Relaxed point defects in MoIn2O6 (P321)

Each is one defect in a periodic cell, named by the atoms that it adds and removes. Nearby atoms may have rearranged, and its site needn't be the most stable one. Unless it was free, the lattice is the bulk crystal's, which may come from another functional.

One interstitial In atom (In19Mo9O54, charge +2, atomic moments summing to 0.9 μB), loosely relaxed in r2SCAN+rVV10:
82
Lattice="8.8589 0 -4.8031 -4.4295 7.6721 -4.8031 4.4295 7.6721 4.8031" pbc="T T T"
In 5.669 5.529 -7.21
In 1.963 7.729 -7.227
In 5.633 9.876 -7.245
O 1.371 9.447 -6.159
O 5.655 11.825 -6.155
O 4.365 4.16 -6.07
O 7.347 4.516 -6.109
O 0.239 6.667 -6.068
O 7.404 9.367 -6.106
O 3.148 6.716 -5.868
O 4.169 9.222 -5.892
O 5.88 7.075 -5.849
In 2.743 10.658 -5.17
In 7.256 12.404 -4.877
In 7.224 2.859 -4.789
In 2.755 4.818 -4.777
In -1.131 7.684 -4.759
Mo 4.445 7.665 -4.802
In 7.78 7.753 -4.773
O 7.646 0.973 -3.767
O 4.214 6.115 -3.734
O -2.982 8.228 -3.729
O 5.853 8.306 -3.728
O 3.107 8.579 -3.706
O 8.598 13.781 -3.738
O 1.394 11.168 -3.563
O 2.959 3.102 -3.527
O 5.68 3.535 -3.503
O 8.765 3.574 -3.487
O 1.363 5.782 -3.486
O -1.323 5.933 -3.469
O 7.568 6.027 -3.532
O 9.143 8.719 -3.454
O 7.448 10.818 -3.497
O 4.424 11.18 -3.539
O 5.858 13.514 -3.54
O 0.239 8.628 -3.447
O 10.045 11.332 -3.438
Mo 4.412 2.555 -2.473
Mo 8.941 5.185 -2.487
In 5.737 5.495 -2.462
In 1.314 2.18 -2.379
In 1.801 7.511 -2.379
In 10.764 7.694 -2.388
In 5.871 9.902 -2.386
Mo -0.153 10.167 -2.423
In 2.933 10.245 -2.416
Mo 4.583 12.928 -2.397
In 1.335 13.056 -2.391
Mo -0.046 5.08 -2.32
Mo 8.89 10.261 -2.324
O 4.417 4.119 -1.366
O 7.391 4.719 -1.375
O -0.004 11.739 -1.361
O 5.703 11.823 -1.355
O 3.126 1.693 -1.327
O 1.244 4.111 -1.287
O 0.206 6.625 -1.251
O 9.149 6.714 -1.327
O 10.325 9.533 -1.337
O 3.009 12.072 -1.286
O 1.465 9.383 -1.21
O 7.594 9.406 -1.248
O -0.189 1.529 -1.093
O 3.225 6.708 -1.069
O 12.072 6.658 -1.127
O 5.919 7.115 -1.114
O 4.31 9.289 -1.074
O 1.501 14.682 -1.076
In 2.833 4.76 -0.049
Mo 4.486 7.617 0.019
In 7.78 7.624 -0.004
In 2.744 10.544 0.332
O 4.314 6.058 1.04
O 5.935 8.251 1.07
O 3.247 8.599 1.092
O 2.87 3.118 1.272
O 1.451 5.881 1.261
O 9.137 8.626 1.294
O 7.584 5.922 1.367
O 4.416 11.167 1.39
Mo 4.451 7.635 4.748

O in place of one Mo atom (In18Mo8O55, charge +2), loosely relaxed in r2SCAN+rVV10:
81
Lattice="8.8589 0 -4.8031 -4.4295 7.6721 -4.8031 4.4295 7.6721 4.8031" pbc="T T T"
In 5.702 5.456 -7.218
In 1.941 7.673 -7.217
In 5.562 10.093 -7.211
O 7.382 4.515 -6.194
O 4.4 4.071 -6.088
O 0.231 6.711 -6.069
O 1.419 9.476 -6.069
O 7.438 9.545 -6.117
O 5.568 11.972 -6.015
O 5.942 7.072 -5.899
O 3.224 6.701 -5.84
O 4.312 9.245 -5.777
In 7.066 2.849 -4.903
In 7.797 7.829 -4.912
Mo 8.858 0.083 -4.779
Mo 4.5 7.627 -4.806
In -1.124 7.74 -4.759
In 2.824 4.78 -4.737
In 7.209 12.516 -4.71
In 2.76 10.458 -4.629
O 8.876 3.793 -3.824
O 7.696 5.862 -3.715
O 4.348 6.051 -3.717
O 5.993 8.149 -3.672
O -2.997 8.431 -3.731
O 3.239 8.586 -3.671
O 8.633 13.863 -3.686
O 7.694 1.139 -3.627
O 4.757 1.009 -3.487
O 3.002 3.091 -3.472
O 5.743 3.554 -3.45
O 1.393 5.881 -3.54
O -1.364 5.987 -3.531
O 0.205 8.762 -3.471
O 7.398 10.755 -3.485
O 10.062 11.182 -3.462
O 1.169 11.312 -3.492
O 9.111 8.564 -3.443
O 4.343 11.202 -3.377
O 5.811 13.546 -3.432
O 8.864 5.148 -3.265
Mo -0.014 5.135 -2.466
In 10.839 7.585 -2.542
In 5.726 9.873 -2.473
In 1.227 13.246 -2.481
In 1.248 2.257 -2.421
In 5.927 5.428 -2.417
In 1.819 7.698 -2.446
Mo 8.865 10.189 -2.375
Mo -0.046 10.325 -2.368
Mo 4.479 2.557 -2.337
Mo 4.44 12.807 -2.272
O 1.272 4.175 -1.407
O 0.202 6.726 -1.397
O 3.103 1.746 -1.315
O 4.49 4.15 -1.32
O 7.502 9.317 -1.286
O 10.208 9.347 -1.332
O 1.355 9.543 -1.326
O 5.688 11.824 -1.277
O -0.086 11.904 -1.293
O 2.911 12.269 -1.3
O 7.616 4.346 -1.249
O -0.264 1.603 -1.108
O 3.173 6.699 -1.134
O 4.264 9.231 -1.099
O 5.918 6.948 -0.976
O 1.401 14.791 -1.029
O 11.865 6.815 -0.945
O 8.778 5.053 -0.812
In 2.836 4.74 -0.093
Mo 4.387 7.685 -0.116
In 2.73 10.591 -0.018
In 7.63 7.818 0.227
O 3.12 8.688 0.953
O 1.196 5.842 1.075
O 5.772 8.26 1.137
O 3.967 6.193 1.16
O 4.367 11.248 1.24
O 2.884 3.224 1.345
O 7.512 6.033 1.358

O in place of one Mo atom (In18Mo8O55, charge +4), loosely relaxed in r2SCAN+rVV10:
81
Lattice="8.8589 0 -4.8031 -4.4295 7.6721 -4.8031 4.4295 7.6721 4.8031" pbc="T T T"
In 1.892 7.662 -7.289
In 5.748 5.397 -7.167
In 5.653 9.892 -7.202
O 4.335 4.072 -6.106
O 0.227 6.694 -6.139
O 1.464 9.505 -6.121
O 7.455 9.579 -6.12
O 7.397 4.51 -6.048
O 3.161 6.721 -5.871
O 5.911 7.081 -5.898
O 4.42 9.278 -5.63
Mo 4.438 7.572 -4.854
In 7.775 7.914 -4.885
In 7.041 2.815 -4.828
In -1.09 7.687 -4.766
In 2.766 4.725 -4.746
In 2.74 10.398 -4.62
In 7.398 12.484 -4.608
O 7.816 5.949 -3.757
O -2.945 8.375 -3.767
O 4.208 6.031 -3.748
O 7.716 1.076 -3.645
O 5.983 7.957 -3.581
O 3.242 8.557 -3.641
O 1.139 11.336 -3.574
O 8.714 13.866 -3.635
O 4.774 1.077 -3.513
O 5.651 3.654 -3.5
O 1.396 5.833 -3.466
O -1.339 5.947 -3.48
O 0.208 8.779 -3.485
O 7.385 10.665 -3.54
O 4.36 11.219 -3.513
O 5.847 13.497 -3.51
O 2.957 3.084 -3.433
O 8.999 5.428 -3.371
O 9.126 8.556 -3.392
O 10.031 11.171 -3.448
O 8.13 3.327 -2.644
In 5.672 9.801 -2.58
In 1.271 13.279 -2.553
In 5.805 5.571 -2.524
In 10.943 7.718 -2.468
In 1.259 2.255 -2.35
Mo 0.011 5.134 -2.39
In 1.819 7.704 -2.411
Mo -0.012 10.354 -2.4
Mo 4.473 2.606 -2.318
Mo 8.828 10.156 -2.327
Mo 4.458 12.773 -2.328
O 7.667 4.098 -1.677
O 10.139 4.427 -1.385
O 0.179 6.756 -1.359
O 2.923 12.247 -1.378
O 3.144 1.752 -1.29
O 4.53 4.201 -1.325
O 7.456 9.325 -1.308
O 10.185 9.345 -1.278
O 1.357 9.594 -1.348
O 5.675 11.784 -1.337
O -0.05 11.928 -1.341
O 1.221 4.168 -1.225
O 9.124 5.177 -1.197
O -0.279 1.574 -1.088
O 3.198 6.724 -1.115
O 4.28 9.255 -1.104
O 1.435 14.76 -1.053
O 11.89 6.762 -0.909
O 5.943 6.903 -0.921
In 2.895 4.787 -0.055
Mo 4.413 7.724 -0.105
Mo 0.03 0.033 0.003
In 2.728 10.637 0.006
In 7.633 7.853 0.25
O 3.14 8.738 0.942
O 1.225 6.1 1.016
O 7.568 5.981 1.238
O 3.974 6.243 1.189
O 5.766 8.257 1.179
O 4.353 11.247 1.332
O 2.813 3.257 1.369

O in place of one Mo atom (In18Mo8O55, charge -2, atomic moments summing to 1.7 μB), loosely relaxed in r2SCAN+rVV10:
81
Lattice="8.8589 0 -4.8031 -4.4295 7.6721 -4.8031 4.4295 7.6721 4.8031" pbc="T T T"
In 5.358 9.589 -7.629
In 5.727 5.788 -7.472
In 2.195 7.648 -7.481
O 1.464 9.462 -6.159
O 4.344 4.223 -6.134
O 7.356 4.604 -6.141
O 0.201 6.714 -6.095
O 7.485 9.321 -6.096
O 5.691 11.813 -6.077
O 3.114 6.791 -5.785
O 4.334 9.261 -5.806
O 5.891 6.967 -5.736
In 7.199 2.953 -4.799
In -1.117 7.682 -4.754
Mo 4.453 7.676 -4.76
In 7.212 12.441 -4.754
In 2.787 4.81 -4.72
In 7.784 7.664 -4.688
In 2.792 10.543 -4.74
O 4.216 6.112 -3.656
O 5.908 8.27 -3.658
O 3.214 8.662 -3.666
O 7.815 1.333 -3.622
O 8.915 3.705 -3.585
O -1.216 5.788 -3.635
O 2.998 3.079 -3.481
O 5.652 3.574 -3.494
O -2.714 7.861 -3.489
O 0.259 8.655 -3.476
O 9.139 8.746 -3.464
O 7.368 10.785 -3.489
O 1.167 11.146 -3.542
O 5.734 13.569 -3.536
O 8.3 13.732 -3.494
O 1.424 5.843 -3.43
O 7.575 5.985 -3.405
O 4.368 11.254 -3.448
In 1.272 12.974 -2.518
In 1.319 2.177 -2.381
Mo 4.51 2.505 -2.375
Mo -0.019 5.084 -2.363
In 5.761 5.444 -2.399
In 1.864 7.686 -2.395
In 5.699 9.933 -2.404
Mo 8.873 10.365 -2.358
Mo 8.978 5.108 -2.322
In 10.774 7.805 -2.338
Mo -0.162 10.144 -2.348
Mo 4.444 12.883 -2.338
O -0.474 1.721 -1.36
O 3.109 1.637 -1.33
O 1.262 4.101 -1.304
O 4.378 4.09 -1.306
O 7.441 4.514 -1.307
O 0.196 6.679 -1.312
O 9.186 6.743 -1.276
O 7.514 9.436 -1.309
O 1.367 9.502 -1.308
O 10.187 9.567 -1.257
O -0.098 11.753 -1.331
O 5.682 11.872 -1.293
O 2.928 12.218 -1.319
O 3.163 6.713 -1.079
O 5.909 7.063 -1.08
O 4.234 9.249 -1.076
In 2.77 4.776 0.025
Mo 4.438 7.668 -0.034
In 7.772 7.718 -0.007
In 2.748 10.558 -0.002
O 4.249 6.074 0.998
O 3.171 8.628 1.03
O 5.892 8.276 1.05
O 2.839 3.037 1.306
O 7.501 6.003 1.333
O 9.198 8.637 1.305
O 4.384 11.145 1.348
O 1.235 11.328 1.321
O 1.491 5.926 1.395
O 3.352 6.589 3.57
O 5.619 7.041 3.553
O 4.431 7.173 4.286

O in place of one Mo atom (In18Mo8O55, charge -4), loosely relaxed in r2SCAN+rVV10:
81
Lattice="8.8589 0 -4.8031 -4.4295 7.6721 -4.8031 4.4295 7.6721 4.8031" pbc="T T T"
In 5.614 5.795 -7.456
In 2.277 7.5 -7.546
In 5.403 9.588 -7.546
O 4.388 4.16 -6.119
O 7.382 4.473 -6.112
O 0.167 6.713 -6.066
O 7.495 9.307 -6.097
O 1.473 9.482 -6.111
O 5.635 11.766 -6.116
O 4.323 9.265 -5.754
O 3.067 6.815 -5.716
O 5.841 6.914 -5.668
In 7.225 2.818 -4.799
In 2.776 4.799 -4.768
In 7.17 12.548 -4.783
In -1.133 7.718 -4.719
Mo 4.425 7.701 -4.718
In 7.757 7.663 -4.699
In 2.71 10.601 -4.687
O 8.894 3.646 -3.612
O -1.28 5.745 -3.609
O 4.175 6.124 -3.623
O 5.899 8.318 -3.637
O 3.177 8.697 -3.638
O 5.566 13.569 -3.577
O 7.803 1.341 -3.495
O 3.039 3.101 -3.519
O 5.675 3.538 -3.504
O 0.285 8.668 -3.496
O 9.149 8.705 -3.452
O -1.587 10.724 -3.459
O 7.393 10.82 -3.497
O 1.388 5.792 -3.441
O 7.534 5.962 -3.443
O 1.114 11.252 -3.41
O 4.268 11.269 -3.398
O 8.19 13.727 -3.411
O -2.608 7.824 -3.273
In 1.395 2.223 -2.474
Mo 4.574 2.456 -2.382
Mo -0.082 5.046 -2.378
Mo 8.968 5.083 -2.385
In 5.742 5.424 -2.412
In 1.829 7.629 -2.43
In 5.706 10.009 -2.4
Mo 8.889 10.304 -2.401
In 10.917 7.657 -2.269
Mo -0.11 10.179 -2.327
Mo 4.266 12.933 -2.341
In 0.914 13.243 -2.174
O 3.168 1.754 -1.301
O 1.248 4.057 -1.317
O 4.407 4.105 -1.32
O 7.415 4.495 -1.321
O 0.141 6.64 -1.332
O 9.14 6.707 -1.317
O 1.384 9.425 -1.304
O 7.543 9.43 -1.314
O 10.303 9.497 -1.322
O 5.621 11.901 -1.31
O 2.776 12.292 -1.282
O -0.048 11.625 -1.151
O 3.147 6.7 -1.116
O 5.905 7.081 -1.139
O 4.215 9.273 -1.117
O 0.495 0.505 -0.465
Mo 4.421 7.678 -0.087
In 2.789 4.737 -0.025
In 7.754 7.673 -0.034
In 2.726 10.546 -0.035
O 4.285 6.075 0.91
O 5.886 8.324 0.954
O 3.145 8.591 0.986
O 1.415 5.875 1.29
O 9.195 8.599 1.302
O 4.359 11.119 1.315
O 1.244 11.316 1.323
O 7.335 6.043 1.413
O 3.302 6.273 3.377
O 4.182 9.041 3.414
O 5.92 7.429 3.559

O in place of one Mo atom (In18Mo8O55, charge -6), loosely relaxed in r2SCAN+rVV10:
81
Lattice="8.8589 0 -4.8031 -4.4295 7.6721 -4.8031 4.4295 7.6721 4.8031" pbc="T T T"
In 4.717 8.726 -8.426
In 5.746 5.709 -7.412
In 1.995 7.588 -7.253
O 4.371 4.257 -6.183
O 7.377 4.723 -6.193
O 4.216 8.872 -6.21
O 1.441 9.496 -6.208
O 0.239 6.754 -6.135
O 7.661 9.213 -5.996
O 5.71 11.845 -5.985
O 3.005 6.733 -5.664
O 5.904 6.856 -5.625
In 7.061 3.154 -4.817
In 2.82 4.777 -4.808
Mo 4.464 7.701 -4.833
In 7.794 7.507 -4.686
In -0.987 7.715 -4.691
In 2.578 10.624 -4.704
In 7.312 12.692 -4.643
O 7.135 1.024 -4.038
O 5.91 8.41 -3.764
O -1.168 5.759 -3.673
O 4.21 6.155 -3.655
O 3.28 8.801 -3.738
O 5.534 3.609 -3.509
O 0.404 8.749 -3.494
O 9.014 8.807 -3.505
O 7.321 10.946 -3.464
O 4.301 11.285 -3.475
O 5.691 13.584 -3.537
O 2.891 3.16 -3.415
O 8.742 3.322 -3.42
O 1.476 5.89 -3.432
O 7.556 5.87 -3.426
O -1.426 10.834 -3.418
O 8.428 14.074 -3.433
O 1.21 11.308 -3.33
O -2.398 7.891 -3.179
Mo 8.835 10.279 -2.462
Mo 4.381 2.489 -2.436
Mo 9.079 4.914 -2.363
Mo 0.054 5.113 -2.449
In 5.754 5.47 -2.358
In 1.968 7.76 -2.398
In 5.65 9.974 -2.408
Mo 4.289 12.869 -2.39
Mo -0.199 10.177 -2.263
In 1.171 2.129 -2.236
In 1.007 13.125 -2.209
In 11.305 7.97 -1.49
O -0.733 2.036 -1.376
O 0.26 6.698 -1.352
O 9.254 6.741 -1.371
O 1.248 4.089 -1.292
O 4.435 4.123 -1.294
O 7.423 4.496 -1.273
O 1.495 9.477 -1.276
O 7.43 9.481 -1.319
O 5.629 11.891 -1.318
O 2.916 12.252 -1.27
O 3.133 1.798 -1.204
O 9.994 9.596 -1.187
O 3.193 6.717 -1.088
O 5.9 7.132 -1.121
O -0.015 11.598 -1.076
O 4.225 9.267 -1.029
O 1.738 14.601 -0.944
In 7.753 7.625 -0.185
In 2.852 4.748 -0.061
In 2.762 10.538 0.027
Mo 4.396 7.704 0.081
O 4.35 6.037 0.911
O 5.872 8.307 1.073
O 3.107 8.484 1.135
O 1.363 5.589 1.229
O 7.428 6.015 1.349
O 8.918 8.648 1.323
O 4.443 11.17 1.282
O 1.282 11.299 1.347
O 3.36 6.186 3.323
O 5.23 8.081 3.879

O in place of one Mo atom (In18Mo8O55, charge +3, atomic moments summing to 0.9 μB), loosely relaxed in r2SCAN+rVV10:
81
Lattice="8.8589 0 -4.8031 -4.4295 7.6721 -4.8031 4.4295 7.6721 4.8031" pbc="T T T"
In 1.881 7.676 -7.253
In 5.724 5.418 -7.168
In 5.669 9.965 -7.184
O 4.359 4.056 -6.12
O 7.385 4.513 -6.054
O 0.217 6.706 -6.098
O 1.458 9.526 -6.109
O 7.483 9.542 -6.12
O 3.176 6.719 -5.869
O 5.915 7.077 -5.898
O 4.386 9.277 -5.675
In 6.998 2.784 -4.876
In 7.747 7.869 -4.898
Mo 8.865 0.054 -4.789
In 2.781 4.736 -4.758
Mo 4.442 7.603 -4.848
In -1.11 7.712 -4.742
In 7.326 12.506 -4.653
In 2.746 10.412 -4.62
O 8.849 5.381 -3.873
O 4.232 6.036 -3.755
O 7.668 1.076 -3.656
O -2.97 8.387 -3.73
O 3.208 8.56 -3.669
O 8.679 13.855 -3.664
O 5.943 8.043 -3.608
O 1.171 11.336 -3.552
O 4.759 1.06 -3.505
O 5.672 3.64 -3.507
O 1.387 5.824 -3.472
O -1.346 5.962 -3.462
O 9.179 8.648 -3.532
O 0.228 8.756 -3.475
O 7.373 10.712 -3.527
O 10.064 11.21 -3.453
O 5.838 13.516 -3.458
O 2.961 3.092 -3.446
O 7.861 6.246 -3.381
O 4.332 11.201 -3.444
O 8.228 3.428 -2.692
In 5.87 5.571 -2.563
In 10.864 7.606 -2.539
In 5.697 9.836 -2.526
In 1.26 13.277 -2.517
In 1.251 2.243 -2.375
Mo -0.009 5.123 -2.384
In 1.812 7.676 -2.417
Mo 8.85 10.16 -2.399
Mo 0.005 10.341 -2.386
Mo 4.465 2.614 -2.321
Mo 4.443 12.795 -2.304
O 7.743 4.134 -1.671
O 10.179 4.426 -1.391
O 1.392 9.578 -1.358
O 3.14 1.765 -1.293
O 1.24 4.148 -1.267
O 4.517 4.203 -1.342
O 0.205 6.739 -1.341
O 7.496 9.29 -1.334
O 10.183 9.307 -1.338
O 5.668 11.795 -1.31
O -0.054 11.904 -1.318
O 2.925 12.265 -1.327
O -0.267 1.61 -1.068
O 3.189 6.71 -1.119
O 4.276 9.24 -1.09
O 9.08 5.046 -0.972
O 11.912 6.791 -0.953
O 5.921 6.912 -0.958
O 1.426 14.79 -1.041
In 2.882 4.761 -0.064
Mo 4.403 7.698 -0.108
In 2.739 10.612 0.012
In 7.641 7.841 0.216
O 3.15 8.708 0.969
O 1.27 5.801 1.244
O 3.97 6.211 1.188
O 5.792 8.25 1.154
O 2.88 3.204 1.341
O 7.55 6 1.279
O 4.35 11.244 1.321

O in place of one Mo atom (In18Mo8O55, charge +1, atomic moments summing to 0.9 μB), loosely relaxed in r2SCAN+rVV10:
81
Lattice="8.8589 0 -4.8031 -4.4295 7.6721 -4.8031 4.4295 7.6721 4.8031" pbc="T T T"
In 5.7 5.461 -7.216
In 1.899 7.679 -7.151
In 5.528 10.109 -7.246
O 7.372 4.529 -6.183
O 4.415 4.087 -6.083
O 0.228 6.701 -6.057
O 1.415 9.498 -6.054
O 7.401 9.546 -6.135
O 5.543 11.955 -6.012
O 5.932 7.083 -5.907
O 3.219 6.689 -5.837
O 4.268 9.234 -5.813
In 7.058 2.833 -4.9
In 7.792 7.828 -4.936
Mo 8.838 0.058 -4.78
Mo 4.505 7.643 -4.797
In -1.154 7.717 -4.77
In 2.831 4.799 -4.738
In 7.203 12.518 -4.748
In 2.78 10.459 -4.647
O 8.713 3.469 -3.78
O 7.62 1.004 -3.673
O 7.685 5.957 -3.67
O 4.372 6.075 -3.711
O 5.974 8.222 -3.707
O -3.026 8.401 -3.734
O 3.22 8.585 -3.682
O 8.654 13.8 -3.723
O 1.404 5.869 -3.514
O -1.364 5.975 -3.528
O 9.067 8.624 -3.457
O 0.183 8.731 -3.469
O 7.391 10.797 -3.471
O 10.092 11.17 -3.462
O 1.195 11.268 -3.471
O 4.731 1.025 -3.447
O 2.993 3.129 -3.444
O 5.709 3.567 -3.444
O 8.836 5.201 -3.402
O 4.365 11.207 -3.394
O 5.813 13.553 -3.436
Mo -0.021 5.122 -2.452
In 10.793 7.625 -2.496
In 1.252 2.254 -2.373
In 5.951 5.439 -2.397
In 1.831 7.696 -2.421
In 5.728 9.88 -2.418
Mo 8.855 10.218 -2.408
Mo -0.066 10.301 -2.402
In 1.271 13.192 -2.419
Mo 4.464 2.602 -2.318
Mo 4.456 12.805 -2.304
O 1.244 4.167 -1.365
O 0.199 6.72 -1.399
O 3.097 1.761 -1.288
O 4.479 4.178 -1.287
O 10.196 9.344 -1.317
O 7.511 9.352 -1.277
O 1.329 9.509 -1.31
O 5.699 11.833 -1.278
O -0.078 11.866 -1.294
O 2.936 12.238 -1.303
O 7.597 4.393 -1.216
O 3.221 6.715 -1.151
O -0.289 1.524 -1.148
O 4.254 9.238 -1.095
O 11.896 6.747 -0.996
O 5.971 7.011 -1.006
O 1.425 14.765 -1.036
O 8.787 5.101 -0.876
In 2.791 4.807 -0.057
Mo 4.417 7.668 -0.072
In 2.749 10.548 -0.038
In 7.647 7.835 0.221
O 1.407 6.044 1.042
O 3.143 8.65 0.976
O 4.152 6.163 1.1
O 5.81 8.32 1.121
O 2.897 3.231 1.327
O 4.362 11.234 1.262
O 7.531 6.034 1.362

O in place of one Mo atom (In18Mo8O55, charge +5, atomic moments summing to 2.5 μB), loosely relaxed in r2SCAN+rVV10:
81
Lattice="8.8589 0 -4.8031 -4.4295 7.6721 -4.8031 4.4295 7.6721 4.8031" pbc="T T T"
In 1.919 7.668 -7.266
In 5.607 9.855 -7.184
In 5.753 5.387 -7.075
O 4.359 4.018 -6.12
O 0.234 6.697 -6.139
O 1.41 9.485 -6.132
O 7.427 9.589 -6.084
O 7.44 4.511 -6.017
O 3.17 6.695 -5.862
O 5.892 7.12 -5.899
O 4.316 9.289 -5.679
In 7.025 2.742 -4.896
In 7.708 7.889 -4.874
In 2.78 4.719 -4.792
Mo 4.407 7.602 -4.811
Mo -4.368 7.714 -4.772
In -1.057 7.771 -4.831
In 2.662 10.413 -4.622
In 7.487 12.506 -4.546
O 8.893 5.362 -3.834
O 4.24 6.016 -3.763
O -2.906 8.375 -3.769
O 3.172 8.547 -3.662
O 7.747 1.114 -3.617
O 5.641 3.581 -3.579
O 5.924 8.044 -3.607
O 9.207 8.625 -3.551
O 1.054 11.37 -3.577
O 8.778 13.891 -3.603
O 4.745 1.017 -3.527
O 2.917 3.063 -3.471
O -1.319 6.035 -3.451
O 0.192 8.805 -3.476
O 7.392 10.676 -3.54
O 4.293 11.213 -3.483
O 5.891 13.473 -3.454
O 1.406 5.781 -3.418
O 10.08 11.213 -3.432
O 7.911 6.202 -3.339
O 8.194 3.561 -2.671
In 5.837 5.491 -2.551
In 5.683 9.852 -2.545
In 1.266 13.286 -2.534
In 1.273 2.12 -2.403
Mo 4.466 2.577 -2.419
In 1.758 7.674 -2.427
Mo 8.865 10.106 -2.403
Mo 0.152 4.97 -2.261
Mo -0.048 10.341 -2.348
Mo 4.442 12.782 -2.334
O 7.493 4.079 -1.699
O 4.527 4.177 -1.396
O 0.054 6.731 -1.427
O 7.497 9.26 -1.372
O 1.348 9.568 -1.36
O 3.118 1.784 -1.318
O 10.109 4.666 -1.278
O 10.197 9.26 -1.334
O 5.649 11.757 -1.326
O -0.028 11.92 -1.299
O 2.918 12.29 -1.309
O 1.318 4.121 -1.179
O -0.243 1.605 -1.078
O 3.129 6.697 -1.093
O 4.246 9.239 -1.137
O 1.445 14.804 -1.076
O 9.274 5.53 -0.975
O 5.89 6.886 -0.984
O 11.934 6.778 -0.879
Mo 4.384 7.698 -0.174
In 3.046 4.71 0.001
In 2.701 10.607 -0.02
In 7.633 7.795 0.163
O 3.19 8.753 0.956
O 1.278 5.889 1.139
O 5.787 8.19 1.109
O 7.574 5.961 1.234
O 3.95 6.258 1.218
O 2.752 3.254 1.446
O 4.311 11.277 1.35
In 2.126 7.648 2.287

O in place of one Mo atom (In18Mo8O55, charge -1, atomic moments summing to 2.5 μB), loosely relaxed in r2SCAN+rVV10:
81
Lattice="8.8589 0 -4.8031 -4.4295 7.6721 -4.8031 4.4295 7.6721 4.8031" pbc="T T T"
In 2.197 7.652 -7.471
In 5.678 5.614 -7.363
In 5.465 9.825 -7.406
O 4.33 4.196 -6.154
O 7.433 9.325 -6.175
O 1.466 9.457 -6.165
O 7.352 4.587 -6.132
O 0.254 6.709 -6.139
O 5.679 11.788 -6.123
O 3.118 6.767 -5.787
O 5.876 7.001 -5.794
O 4.295 9.258 -5.773
In 7.237 2.929 -4.767
In -1.106 7.639 -4.811
Mo 4.436 7.659 -4.759
In 2.786 10.549 -4.775
In 7.203 12.418 -4.775
In 2.777 4.784 -4.741
In 7.77 7.703 -4.74
O 4.215 6.092 -3.665
O 5.91 8.254 -3.678
O 3.204 8.654 -3.661
O 7.907 1.335 -3.559
O 8.904 3.757 -3.596
O -1.304 5.896 -3.565
O 5.747 13.553 -3.565
O 2.989 3.075 -3.474
O 5.662 3.57 -3.494
O 1.388 5.831 -3.458
O -2.812 7.987 -3.473
O 0.232 8.623 -3.502
O 9.144 8.714 -3.458
O 7.358 10.759 -3.508
O 1.171 11.141 -3.531
O 4.352 11.247 -3.464
O 8.307 13.735 -3.482
O 7.572 6.022 -3.415
In 1.264 13.003 -2.485
In 1.296 2.168 -2.358
Mo 4.503 2.508 -2.383
Mo -0.018 5.079 -2.359
Mo 8.956 5.195 -2.355
In 5.75 5.437 -2.387
In 1.861 7.661 -2.409
In 5.68 9.916 -2.424
Mo -0.106 10.152 -2.395
Mo 8.851 10.289 -2.366
Mo 4.451 12.863 -2.369
In 10.848 7.823 -2.29
O 3.105 1.622 -1.334
O 1.245 4.106 -1.301
O 4.383 4.078 -1.3
O 7.444 4.547 -1.307
O 0.204 6.671 -1.308
O 9.211 6.759 -1.262
O 7.501 9.421 -1.308
O 1.341 9.474 -1.318
O -0.088 11.73 -1.33
O 5.676 11.849 -1.312
O 2.93 12.226 -1.319
O 10.184 9.563 -1.238
O 1.269 14.731 -1.193
O 3.165 6.702 -1.084
O 5.915 7.078 -1.089
O 4.221 9.248 -1.089
In 2.769 4.796 0.019
Mo 4.444 7.671 -0.042
In 7.772 7.709 0.014
In 2.742 10.554 -0.015
O 4.271 6.075 0.991
O 5.885 8.289 1.05
O 3.174 8.634 1.018
O 2.865 3.07 1.285
O 7.49 5.999 1.339
O 9.209 8.639 1.298
O 4.365 11.178 1.342
O 1.224 11.273 1.31
O 1.513 5.955 1.409
O 3.935 9.346 3.463
O 3.424 6.558 3.559
O 4.462 7.184 4.317

O in place of one Mo atom (In18Mo8O55, charge -3, atomic moments summing to 0.9 μB), loosely relaxed in r2SCAN+rVV10:
81
Lattice="8.8589 0 -4.8031 -4.4295 7.6721 -4.8031 4.4295 7.6721 4.8031" pbc="T T T"
In 2.303 7.494 -7.574
In 5.621 5.849 -7.509
In 5.382 9.632 -7.534
O 4.381 4.186 -6.114
O 7.399 4.474 -6.083
O 0.162 6.706 -6.053
O 7.494 9.316 -6.086
O 1.471 9.49 -6.088
O 5.648 11.773 -6.11
O 3.08 6.81 -5.736
O 5.855 6.934 -5.707
O 4.327 9.276 -5.744
In 7.195 2.841 -4.761
In 7.175 12.522 -4.798
In 2.775 4.818 -4.728
In -1.134 7.719 -4.73
Mo 4.432 7.694 -4.721
In 7.753 7.661 -4.677
In 2.757 10.584 -4.671
O 8.885 3.668 -3.608
O -1.284 5.781 -3.581
O 4.189 6.129 -3.629
O 5.902 8.301 -3.639
O 3.187 8.674 -3.636
O 5.599 13.565 -3.573
O 7.808 1.349 -3.501
O 3.048 3.102 -3.533
O 5.666 3.546 -3.477
O 0.27 8.671 -3.487
O 9.146 8.721 -3.465
O -1.582 10.728 -3.466
O 7.398 10.822 -3.495
O 8.211 13.736 -3.478
O 1.383 5.812 -3.426
O 7.519 5.955 -3.43
O -2.675 7.902 -3.387
O 1.141 11.221 -3.449
O 4.317 11.252 -3.395
In 1.411 2.257 -2.51
Mo 4.582 2.441 -2.355
Mo 8.936 5.082 -2.359
In 5.724 5.422 -2.387
In 1.83 7.646 -2.415
In 10.772 7.698 -2.359
In 5.721 9.98 -2.392
Mo 8.888 10.361 -2.381
Mo -0.085 5.063 -2.342
Mo -0.137 10.166 -2.332
Mo 4.345 12.913 -2.32
In 1.091 13.113 -2.338
O 3.151 1.703 -1.324
O 1.249 4.069 -1.316
O 4.377 4.095 -1.314
O 7.415 4.484 -1.31
O 0.148 6.653 -1.31
O 9.103 6.704 -1.309
O 7.559 9.428 -1.316
O 1.376 9.458 -1.306
O 10.318 9.538 -1.331
O 5.658 11.895 -1.302
O 2.838 12.258 -1.286
O -0.076 11.699 -1.231
O 3.146 6.716 -1.095
O 5.896 7.067 -1.109
O 4.234 9.271 -1.092
Mo 4.42 7.679 -0.063
In 2.776 4.751 -0.014
In 7.754 7.685 -0.011
In 2.728 10.545 -0.012
O 4.251 6.076 0.955
O 5.895 8.303 0.988
O 3.168 8.614 1.023
O 1.412 5.873 1.311
O 9.214 8.606 1.31
O 4.351 11.134 1.334
O 1.234 11.34 1.315
O 7.394 6.011 1.392
O 3.22 6.414 3.413
O 4.312 9.036 3.518
O 5.829 7.293 3.561
O 4.693 7.854 4.193
